Relaxed structures: P63/mmc Mg(10-11) on Pnma Ni2Si(001)

4 cells of Mg(10-11) on 4 of Ni2Si(001), with [11-2-3] along [1-10]; the film is strained by +1.7% and −3.7% in the plane and +0.8% along its normal. The learned potential PET-MAD placed the film on the substrate, for up to three pairs of terminations. DFT then relaxed up to 6 Å on each side of the interface, with the rest of the substrate held and the rest of the film rigid, and the same atoms of each slab alone.

The interface (Mg40Ni64Si32), relaxed in r2SCAN+rVV10:
136
Lattice="3.698 4.9128 0 -11.094 4.9128 0 0 0 38.4" pbc="T T F"
Ni -10.171 4.707 6.883
Ni -6.473 4.707 6.883
Ni -2.775 4.707 6.883
Ni 0.923 4.707 6.883
Si -0.926 0.964 7.366
Si -8.322 5.877 7.366
Si -4.624 5.877 7.366
Si -0.926 5.877 7.366
Ni -4.625 3.278 7.745
Ni -0.927 3.278 7.745
Ni -8.323 8.191 7.745
Ni -4.625 8.191 7.745
Ni -2.775 1.688 8.54
Ni 0.923 1.688 8.54
Ni -6.473 6.601 8.54
Ni -2.775 6.601 8.54
Si -6.472 3.917 8.966
Si -2.774 3.917 8.966
Si 0.924 3.917 8.966
Si -6.472 8.83 8.966
Ni -8.323 5.171 9.654
Ni -4.625 5.171 9.654
Ni -0.927 5.171 9.654
Ni 2.771 5.171 9.654
Ni -4.624 2.707 10.207
Ni -0.926 2.707 10.207
Ni -8.322 7.62 10.207
Ni -4.624 7.62 10.207
Si -2.774 1.476 10.845
Si 0.924 1.476 10.845
Si -6.472 6.389 10.845
Si -2.774 6.389 10.845
Ni -6.473 4.104 11.238
Ni -2.775 4.104 11.238
Ni 0.923 4.104 11.238
Ni -6.473 9.017 11.238
Ni -0.924 0.84 12.072
Ni -8.32 5.753 12.072
Ni -4.623 5.753 12.072
Ni -0.925 5.753 12.072
Si -4.622 3.483 12.452
Si -0.924 3.483 12.452
Si -8.32 8.396 12.452
Si -4.623 8.396 12.452
Ni -2.774 2.246 13.098
Ni 0.924 2.246 13.098
Ni -6.472 7.159 13.098
Ni -2.774 7.159 13.098
Ni -10.169 4.702 13.706
Ni -6.471 4.702 13.706
Ni -2.773 4.702 13.706
Ni 0.924 4.702 13.706
Si -0.924 1.026 14.353
Si -8.32 5.939 14.353
Si -4.622 5.939 14.353
Si -0.924 5.939 14.353
Ni -4.623 3.304 14.728
Ni -0.926 3.303 14.727
Ni -8.321 8.214 14.725
Ni -4.62 8.214 14.726
Ni -2.773 1.62 15.568
Ni 0.924 1.619 15.565
Ni -6.47 6.529 15.569
Ni -2.774 6.529 15.574
Si -6.47 3.891 15.949
Si -2.773 3.893 15.946
Si 0.923 3.892 15.943
Si -6.471 8.802 15.941
Ni -8.319 5.122 16.613
Ni -4.623 5.127 16.621
Ni -0.923 5.129 16.616
Ni 2.776 5.123 16.611
Ni -4.623 2.667 17.182
Ni -0.922 2.666 17.186
Ni -8.323 7.57 17.178
Ni -4.626 7.575 17.182
Si -2.775 1.427 17.841
Si 0.926 1.406 17.834
Si -6.475 6.326 17.844
Si -2.779 6.347 17.858
Ni -6.478 4.102 18.245
Ni -2.776 4.121 18.232
Ni 0.927 4.122 18.228
Ni -6.47 9.011 18.232
Ni -0.921 0.822 19.146
Ni -8.322 5.717 19.158
Ni -4.629 5.721 19.166
Ni -0.926 5.744 19.158
Si -4.627 3.397 19.393
Si -0.918 3.424 19.387
Si -8.317 8.316 19.374
Si -4.628 8.305 19.398
Ni -2.757 2.277 19.982
Ni 0.93 2.279 19.965
Ni -6.476 7.165 19.995
Ni -2.789 7.179 20.018
Mg -10.193 4.735 20.979
Mg -2.781 4.701 21.033
Mg 0.956 4.731 21.03
Mg -6.492 4.693 21.085
Mg -4.617 2.059 21.74
Mg -0.869 2.153 21.794
Mg -8.323 7.026 21.778
Mg -4.663 6.999 21.836
Mg 2.741 4.712 23.773
Mg -9.038 4.262 23.936
Mg -0.93 4.543 23.896
Mg -6.262 2.929 24.028
Mg -2.85 2.105 24.101
Mg -3.974 4.98 24.196
Mg 1.134 2.24 24.276
Mg -6.758 6.321 24.269
Mg 0.86 4.857 26.405
Mg -1.913 6.085 26.405
Mg -4.687 7.313 26.405
Mg -7.46 8.541 26.405
Mg -0.361 1.912 26.775
Mg -3.135 3.14 26.775
Mg -5.908 4.368 26.775
Mg -8.682 5.596 26.775
Mg 1.721 3.007 28.843
Mg -1.053 4.235 28.843
Mg -3.826 5.463 28.843
Mg -6.6 6.692 28.843
Mg -2.256 1.289 29.212
Mg -5.029 2.517 29.212
Mg -7.803 3.745 29.212
Mg -10.576 4.973 29.212
Mg -0.189 2.385 31.317
Mg -2.963 3.613 31.317
Mg -5.736 4.841 31.317
Mg -8.51 6.069 31.317
Mg 2.322 4.31 31.618
Mg -0.452 5.538 31.618
Mg -3.225 6.766 31.618
Mg -5.999 7.995 31.618

The strained slab of P63/mmc Mg(10-11) alone (Mg40), relaxed in r2SCAN+rVV10:
40
Lattice="3.698 4.9128 0 -11.094 4.9128 0 0 0 24" pbc="T T F"
Mg -1.837 2.458 6.891
Mg -4.61 3.686 6.891
Mg -7.384 4.915 6.891
Mg -10.157 6.143 6.891
Mg 0.672 4.391 7.181
Mg -2.101 5.619 7.181
Mg -4.875 6.847 7.181
Mg -7.648 8.075 7.181
Mg -0.962 0.568 9.334
Mg -3.735 1.796 9.334
Mg -6.509 3.024 9.334
Mg -9.282 4.253 9.334
Mg 1.523 2.538 9.696
Mg -1.251 3.767 9.696
Mg -4.024 4.995 9.696
Mg -6.798 6.223 9.696
Mg 0.831 4.865 11.813
Mg -1.942 6.093 11.813
Mg -4.716 7.322 11.813
Mg -7.489 8.55 11.813
Mg -0.39 1.92 12.183
Mg -3.164 3.148 12.183
Mg -5.937 4.376 12.183
Mg -8.711 5.604 12.183
Mg 1.692 3.015 14.251
Mg -1.081 4.243 14.251
Mg -3.855 5.471 14.251
Mg -6.628 6.7 14.251
Mg -2.284 1.297 14.62
Mg -5.058 2.525 14.62
Mg -7.832 3.753 14.62
Mg -10.605 4.981 14.62
Mg -0.218 2.393 16.725
Mg -2.992 3.621 16.725
Mg -5.765 4.849 16.725
Mg -8.539 6.078 16.725
Mg 2.293 4.318 17.026
Mg -0.481 5.546 17.026
Mg -3.254 6.775 17.026
Mg -6.028 8.003 17.026

The interface (Mg40Ni64Si32), relaxed in r2SCAN+rVV10:
136
Lattice="3.698 4.9128 0 -11.094 4.9128 0 0 0 38.4" pbc="T T F"
Ni -2.773 1.605 6.946
Ni 0.925 1.605 6.946
Ni -6.471 6.518 6.946
Ni -2.773 6.518 6.946
Si -6.471 3.96 7.155
Si -2.773 3.96 7.155
Si 0.925 3.96 7.155
Si -6.471 8.873 7.155
Ni -8.322 5.164 7.885
Ni -4.624 5.164 7.885
Ni -0.926 5.164 7.885
Ni 2.772 5.164 7.885
Ni -4.623 2.745 8.249
Ni -0.925 2.745 8.249
Ni -8.321 7.658 8.249
Ni -4.623 7.658 8.249
Si -2.772 1.534 9.114
Si 0.926 1.534 9.114
Si -6.47 6.447 9.114
Si -2.772 6.447 9.114
Ni -6.472 4.099 9.455
Ni -2.774 4.099 9.455
Ni 0.924 4.099 9.455
Ni -6.472 9.011 9.455
Ni -0.923 0.856 10.287
Ni -8.319 5.769 10.287
Ni -4.621 5.769 10.287
Ni -0.923 5.769 10.287
Si -4.621 3.45 10.617
Si -0.923 3.45 10.617
Si -8.319 8.362 10.617
Si -4.621 8.362 10.617
Ni -2.773 2.253 11.34
Ni 0.925 2.253 11.34
Ni -6.471 7.166 11.34
Ni -2.773 7.166 11.34
Ni -10.169 4.702 11.902
Ni -6.471 4.702 11.902
Ni -2.773 4.702 11.902
Ni 0.924 4.702 11.902
Si -0.924 1.026 12.548
Si -8.32 5.939 12.548
Si -4.622 5.939 12.548
Si -0.924 5.939 12.548
Ni -4.623 3.296 12.928
Ni -0.924 3.296 12.928
Ni -8.32 8.209 12.928
Ni -4.623 8.209 12.928
Ni -2.774 1.616 13.765
Ni 0.924 1.616 13.765
Ni -6.471 6.529 13.765
Ni -2.774 6.529 13.765
Si -6.471 3.886 14.146
Si -2.773 3.886 14.146
Si 0.924 3.886 14.146
Si -6.472 8.799 14.146
Ni -8.319 5.114 14.779
Ni -4.625 5.117 14.77
Ni -0.917 5.113 14.777
Ni 2.77 5.111 14.773
Ni -4.612 2.664 15.371
Ni -0.919 2.651 15.419
Ni -8.354 7.57 15.41
Ni -4.615 7.587 15.381
Si -2.784 1.417 16.045
Si 0.916 1.355 16.023
Si -6.488 6.347 16.034
Si -2.746 6.353 16.025
Ni -2.754 4.062 16.43
Ni 0.915 4.042 16.481
Ni -6.468 4.059 16.488
Ni -6.505 8.898 16.473
Ni -0.959 0.753 17.204
Ni -8.326 5.709 17.221
Ni -0.921 5.692 17.233
Ni -4.601 5.753 17.166
Si -4.591 3.395 17.583
Si -0.959 3.437 17.709
Si -4.62 8.249 17.669
Si -8.334 8.326 17.779
Ni 0.85 2.122 18.249
Ni -2.742 7.034 18.302
Ni -2.802 2.067 18.383
Ni -6.467 6.993 18.357
Ni -9.818 4.609 18.921
Ni -2.77 4.56 18.934
Ni 0.893 4.536 19.082
Ni -7 4.548 19.204
Si -4.935 5.453 19.333
Si -0.789 0.79 19.436
Si -0.991 5.889 19.502
Si -8.41 6.288 19.461
Ni -4.749 3.239 19.788
Ni -0.99 2.934 19.912
Ni -4.578 7.528 19.961
Ni -7.879 8.414 20.091
Mg 1.219 2.637 21.332
Mg -3.081 2.363 21.373
Mg -6.568 6.498 21.37
Mg -9.2 4.436 21.517
Mg -3.576 5.362 21.473
Mg -6.338 3.33 21.672
Mg -0.786 4.537 21.771
Mg -0.942 0.491 21.995
Mg -4.696 7.14 23.849
Mg -7.498 8.207 23.911
Mg -1.9 5.99 24.033
Mg 0.876 4.656 24.13
Mg -1.595 2.703 24.24
Mg -4.349 3.952 24.211
Mg -7.151 5.11 24.2
Mg -9.952 6.248 24.221
Mg 2.782 5.282 26.379
Mg 0.009 6.51 26.379
Mg -2.765 7.738 26.379
Mg -5.538 8.966 26.379
Mg 0.306 3.314 26.749
Mg -2.468 4.542 26.749
Mg -5.241 5.77 26.749
Mg -8.015 6.999 26.749
Mg -1.777 2.219 28.817
Mg -4.55 3.447 28.817
Mg -7.324 4.675 28.817
Mg -10.097 5.903 28.817
Mg 2.2 3.937 29.186
Mg -0.573 5.165 29.186
Mg -3.347 6.394 29.186
Mg -6.12 7.622 29.186
Mg 0.134 2.841 31.291
Mg -2.64 4.069 31.291
Mg -5.413 5.297 31.291
Mg -8.187 6.525 31.291
Mg 1.321 5.829 31.592
Mg -1.453 7.057 31.592
Mg -4.226 8.285 31.592
Mg -7 9.513 31.592

The interface (Mg40Ni64Si32), relaxed in r2SCAN+rVV10:
136
Lattice="3.698 4.9128 0 -11.094 4.9128 0 0 0 38.4" pbc="T T F"
Ni -8.32 5.027 6.763
Ni -4.622 5.027 6.763
Ni -0.924 5.027 6.763
Ni 2.774 5.027 6.763
Ni -4.623 2.608 7.222
Ni -0.926 2.608 7.222
Ni -8.321 7.521 7.222
Ni -4.624 7.521 7.222
Si -2.774 1.34 7.537
Si 0.924 1.34 7.537
Si -6.472 6.253 7.537
Si -2.774 6.253 7.537
Ni -6.472 4.005 8.082
Ni -2.774 4.005 8.082
Ni 0.924 4.005 8.082
Ni -6.472 8.918 8.082
Ni -0.925 0.775 9.016
Ni -8.321 5.688 9.016
Ni -4.623 5.688 9.016
Ni -0.925 5.688 9.016
Si -4.622 3.423 9.328
Si -0.924 3.423 9.328
Si -8.319 8.336 9.328
Si -4.622 8.336 9.328
Ni -2.773 2.183 9.979
Ni 0.925 2.183 9.979
Ni -6.471 7.096 9.979
Ni -2.773 7.096 9.979
Ni -10.171 4.636 10.568
Ni -6.473 4.636 10.568
Ni -2.775 4.636 10.568
Ni 0.923 4.636 10.568
Si -0.924 0.968 11.245
Si -8.32 5.88 11.245
Si -4.622 5.88 11.245
Si -0.924 5.88 11.245
Ni -4.623 3.257 11.609
Ni -0.925 3.257 11.609
Ni -8.321 8.17 11.609
Ni -4.623 8.17 11.609
Ni -2.774 1.616 12.439
Ni 0.924 1.616 12.439
Ni -6.471 6.529 12.439
Ni -2.774 6.529 12.439
Si -6.471 3.886 12.819
Si -2.773 3.886 12.819
Si 0.924 3.886 12.819
Si -6.472 8.799 12.819
Ni -8.32 5.123 13.466
Ni -4.623 5.123 13.466
Ni -0.925 5.123 13.466
Ni 2.773 5.123 13.466
Ni -4.623 2.667 14.074
Ni -0.924 2.667 14.074
Ni -8.32 7.58 14.074
Ni -4.623 7.58 14.074
Si -2.774 1.437 14.73
Si 0.922 1.433 14.728
Si -6.471 6.345 14.73
Si -2.777 6.346 14.729
Ni -6.469 4.073 15.093
Ni -2.777 4.072 15.09
Ni 0.923 4.077 15.088
Ni -6.472 8.987 15.09
Ni -0.929 0.85 15.964
Ni -8.323 5.759 15.958
Ni -4.623 5.77 15.974
Ni -0.924 5.763 15.955
Si -4.62 3.476 16.312
Si -0.923 3.467 16.297
Si -8.323 8.378 16.292
Si -4.624 8.377 16.302
Ni -2.776 2.246 16.997
Ni 0.922 2.238 16.985
Ni -6.479 7.152 16.99
Ni -2.765 7.162 16.986
Ni -10.173 4.694 17.515
Ni -6.481 4.694 17.525
Ni -2.751 4.707 17.508
Ni 0.916 4.701 17.513
Si -0.933 0.911 18.299
Si -8.336 5.829 18.284
Si -4.614 5.802 18.319
Si -0.904 5.874 18.275
Ni -0.91 3.203 18.6
Ni -4.597 3.261 18.637
Ni -8.335 8.128 18.592
Ni -4.627 8.091 18.61
Ni -2.768 1.594 19.498
Ni 0.914 1.562 19.48
Ni -6.499 6.454 19.47
Ni -2.737 6.516 19.457
Si -6.483 4.024 19.679
Si -2.717 4.087 19.666
Si 0.918 4.066 19.67
Si -6.472 8.931 19.653
Mg -4.677 7.393 21.236
Mg -8.344 7.584 21.176
Mg -0.907 2.69 21.296
Mg -4.494 2.984 21.351
Mg -10.243 5.245 21.94
Mg -2.381 5.481 21.874
Mg -6.783 5.178 21.991
Mg 0.882 5.293 22.003
Mg -6.526 7.427 23.881
Mg 1.523 2.977 24
Mg -4.442 5.152 24.071
Mg -2.889 7.798 24.087
Mg -1.274 4.142 24.183
Mg -0.788 0.886 24.386
Mg -3.644 2.134 24.362
Mg -8.74 5.01 24.442
Mg 0.798 4.775 26.507
Mg -1.975 6.003 26.507
Mg -4.748 7.231 26.507
Mg -7.522 8.46 26.507
Mg 1.096 1.579 26.877
Mg -1.678 2.807 26.877
Mg -4.451 4.035 26.877
Mg -7.225 5.264 26.877
Mg -0.987 0.484 28.945
Mg -3.76 1.712 28.945
Mg -6.534 2.94 28.945
Mg -9.307 4.168 28.945
Mg 0.216 3.43 29.314
Mg -2.557 4.659 29.314
Mg -5.331 5.887 29.314
Mg -8.104 7.115 29.314
Mg -1.85 2.334 31.419
Mg -4.623 3.562 31.419
Mg -7.397 4.79 31.419
Mg -10.17 6.019 31.419
Mg 2.111 4.094 31.72
Mg -0.663 5.322 31.72
Mg -3.436 6.55 31.72
Mg -6.21 7.778 31.72
